Relaxed crystal structures

CaVO3 (C2/c), relaxed in r2SCAN+U:
{"group": "I2/a", "cell": {"a": 7.782, "b": 5.309, "c": 5.215, "beta": 89.78}, "sites": [["Ca", "4e", 0.25, 0.491, 0], ["V", "4a", 0, 0, 0], ["O", "4e", 0.25, 0.0409, 0], ["O", "8f", 0.9835, 0.3075, 0.2061]]}

V2O3F (Imma), relaxed in r2SCAN+U:
{"group": "Imma", "cell": {"a": 6.29, "b": 5.931, "c": 6.755}, "sites": [["V", "4a", 0, 0, 0], ["V", "4e", 0, 0.25, 0.5454], ["F", "4e", 0, 0.25, 0.2024], ["O", "4e", 0, 0.25, 0.8057], ["O", "8f", 0.3065, 0, 0]]}

V2O3F (Cmcm), relaxed in r2SCAN+U:
{"group": "Cmcm", "cell": {"a": 6.281, "b": 7.182, "c": 5.753}, "sites": [["V", "4a", 0, 0, 0], ["V", "4c", 0, 0.5649, 0.25], ["F", "4c", 0, 0.1897, 0.25], ["O", "4c", 0, 0.8054, 0.25], ["O", "8e", 0.3087, 0, 0]]}

V2O3(OH) (P21/m), relaxed in r2SCAN+U:
{"group": "P2_1/m", "cell": {"a": 4.815, "b": 5.924, "c": 4.507, "beta": 94.39}, "sites": [["V", "2a", 0, 0, 0], ["V", "2e", 0.5438, 0.25, 0.4576], ["O", "2e", 0.1682, 0.25, 0.7628], ["O", "2e", 0.8249, 0.25, 0.2276], ["O", "4f", 0.3207, 0.0023, 0.2882], ["H", "2e", 0.0584, 0.25, 0.5707]]}

V2O3(OH) (Pmc21), relaxed in r2SCAN+U:
{"group": "Pmc2_1", "cell": {"a": 2.982, "b": 4.771, "c": 9.539}, "sites": [["V", "2a", 0, 0.8042, 0.152], ["V", "2b", 0.5, 0.7065, 0.864], ["O", "2a", 0, 0.5158, 0.974], ["O", "2a", 0, 1.0815, 0.2749], ["O", "2b", 0.5, 0.9371, 0.0349], ["O", "2b", 0.5, 0.5869, 0.227], ["H", "2a", 0, 0.3148, 0.9882]]}

V2O3F (Pc), relaxed in r2SCAN+U:
{"group": "Pc", "cell": {"a": 4.5, "b": 5.436, "c": 5.044, "beta": 89.22}, "sites": [["V", "2a", 0.015, 0.1427, 0.26], ["V", "2a", 0.479, 0.6697, 0.2181], ["O", "2a", 0.2669, 0.377, 0.3713], ["F", "2a", 0.7303, 0.3837, 0.0618], ["O", "2a", 0.222, 0.1183, 0.905], ["O", "2a", 0.773, 0.111, 0.5685]]}

V2O3F (Pc), relaxed in PBE+U:
{"group": "Pc", "cell": {"a": 4.557, "b": 5.494, "c": 5.101, "beta": 88.96}, "sites": [["V", "2a", 0.015, 0.1411, 0.26], ["V", "2a", 0.4781, 0.6688, 0.2162], ["O", "2a", 0.2649, 0.3749, 0.3707], ["F", "2a", 0.7283, 0.3841, 0.0597], ["O", "2a", 0.2208, 0.1182, 0.9035], ["O", "2a", 0.7745, 0.1098, 0.5687]]}

V2O3F (Pc), relaxed in r2SCAN+U:
{"group": "Pc", "cell": {"a": 6.232, "b": 4.814, "c": 5.016, "beta": 129.95}, "sites": [["V", "2a", 0.25, -0.2217, 0], ["V", "2a", 0.6697, 0.6928, 0.8327], ["F", "2a", 0.0036, -0.0543, 0.1005], ["O", "2a", 0.8922, 0.5622, 0.7168], ["O", "2a", 0.4085, 0.498, 0.8789], ["O", "2a", 0.5059, -0.0127, -0.0549]]}

V2O3F (Pc), relaxed in r2SCAN+U:
{"group": "Pc", "cell": {"a": 6.079, "b": 4.514, "c": 5.46, "beta": 124.18}, "sites": [["V", "2a", 0.25, 0.2278, 0], ["V", "2a", 0.7247, 0.2381, 0.9866], ["F", "2a", 0.0883, 0.4483, 0.1928], ["O", "2a", 0.8951, 0.0497, 0.7846], ["O", "2a", 0.3936, 0.0565, 0.7927], ["O", "2a", 0.5909, 0.4507, 0.1832]]}
